Relaxed structures: In0.6875Ga0.3125As/In0.3125Al0.6875As0.875Sb0.125 on In0.625Al0.375As(001)

Each layer is strained to the substrate's lattice, and an alloy is one quasirandom cell.

Bulk In0.3125Al0.6875As0.875Sb0.125, strained in its (001) plane (11 Al, 14 As, 5 In and 2 Sb atoms), relaxed in r2SCAN+rVV10:
32
Lattice="8.3835 0 0 0 8.3835 0 0 0 11.5409" pbc="T T T"
Al 4.211 0.032 0.632
In 8.359 0.013 0.647
Al 4.195 4.162 0.647
Al 8.381 4.172 0.666
As 2.1 4.163 1.933
As 2.207 0.022 2.043
As 6.286 4.077 2.029
As 6.173 0.118 2.137
In 2.177 6.237 3.49
In 6.211 6.258 3.519
In 2.099 2.145 3.588
Al 6.279 2.132 3.6
As 8.302 2.125 5.103
As 4.278 2.22 5.052
As 4.177 6.158 5.137
Sb 0.021 6.285 5.187
In 4.123 0.017 6.492
Al 0.094 0.133 6.565
Al 8.374 4.085 6.639
Al 4.197 4.167 6.562
As 2.122 4.161 7.968
As 6.257 4.171 7.979
As 2.026 0.026 8.085
Sb 6.363 0.008 8.094
Al 2.112 2.131 9.405
Al 2.095 6.247 9.388
Al 6.264 2.224 9.479
Al 6.279 6.149 9.462
As 0.012 2.219 10.736
As 4.174 2.114 10.801
As 0.002 6.161 10.763
As 4.187 6.269 10.825

A superlattice of the two layers (15 Al, 45 As, 6 Ga, 27 In and 3 Sb atoms), relaxed in r2SCAN:
96
Lattice="8.3835 0 0 0 8.3835 0 0 0 35.2461" pbc="T T T"
Ga 4.215 0.035 0.7
In 8.362 4.06 0.745
In 4.207 4.158 0.707
In 8.363 0.127 0.82
As 6.148 0.043 2.231
As 2.235 0.054 2.193
As 2.105 4.145 2.242
As 6.274 4.152 2.275
In 2.138 6.291 3.732
In 6.253 6.29 3.743
In 2.166 2.097 3.839
In 6.22 2.096 3.855
As 8.38 6.3 5.235
As 0.005 2.087 5.309
As 4.204 6.186 5.357
As 4.188 2.201 5.484
In 8.366 4.221 6.828
In 4.211 8.346 6.841
In 8.36 8.358 6.823
Ga 4.211 4.235 6.863
As 2.197 4.296 8.271
As 2.089 8.283 8.327
As 6.189 4.2 8.353
As 6.291 8.381 8.41
In 2.127 2.103 9.722
Ga 6.25 2.096 9.734
Ga 2.13 6.288 9.716
Ga 6.261 6.29 9.726
As 0.007 6.263 11.007
As 8.286 2.12 11.103
As 4.193 6.379 11.112
As 4.284 1.998 11.208
In 4.207 4.217 12.6
In 8.369 4.224 12.635
Ga 4.214 8.352 12.611
In 8.377 8.351 12.586
As 2.197 8.359 14.044
As 2.115 4.21 14.138
As 6.2 8.344 14.06
As 6.269 4.22 14.161
In 2.138 2.073 15.62
In 6.256 2.067 15.611
In 2.15 6.304 15.697
In 6.245 6.307 15.695
As 8.382 2.153 17.117
As 4.204 2.077 17.225
As 8.375 6.22 17.194
As 4.213 6.306 17.341
Al 8.357 4.158 18.526
Al 4.216 0.049 18.627
In 8.365 0.022 18.641
Al 4.226 4.144 18.572
As 2.088 4.148 19.797
As 6.304 4.064 19.948
As 2.212 0.031 20.011
As 6.178 0.128 20.106
In 2.171 6.207 21.384
In 6.216 6.246 21.435
Al 6.285 2.142 21.533
In 2.095 2.17 21.504
As 8.306 2.134 23.015
As 4.275 2.231 22.959
As 4.171 6.152 23.031
Sb 0.026 6.281 23.088
In 4.121 0.016 24.379
Al 0.096 0.135 24.452
Al 8.375 4.089 24.53
Al 4.195 4.172 24.455
As 2.118 4.164 25.838
As 6.259 4.174 25.848
As 2.02 0.027 25.966
Sb 6.368 0.008 25.977
Al 2.086 6.24 27.246
Al 2.102 2.141 27.264
Al 6.269 2.237 27.343
Al 6.282 6.139 27.327
As 4.167 2.129 28.631
As 0.014 2.246 28.602
As 0.003 6.136 28.625
As 4.178 6.258 28.651
Al 4.204 0.029 29.95
In 8.353 0.01 29.989
Al 4.176 4.165 30.025
Al 0.004 4.175 30.11
As 2.21 0.021 31.341
As 6.157 0.112 31.43
As 6.24 4.081 31.417
As 2.129 4.173 31.381
Al 6.233 2.084 32.915
In 2.232 6.31 32.871
In 6.166 6.296 32.857
In 2.133 2.073 32.951
As 8.267 2.068 34.312
As 4.293 2.005 34.447
Sb 0.004 6.308 34.445
As 4.203 6.383 34.564
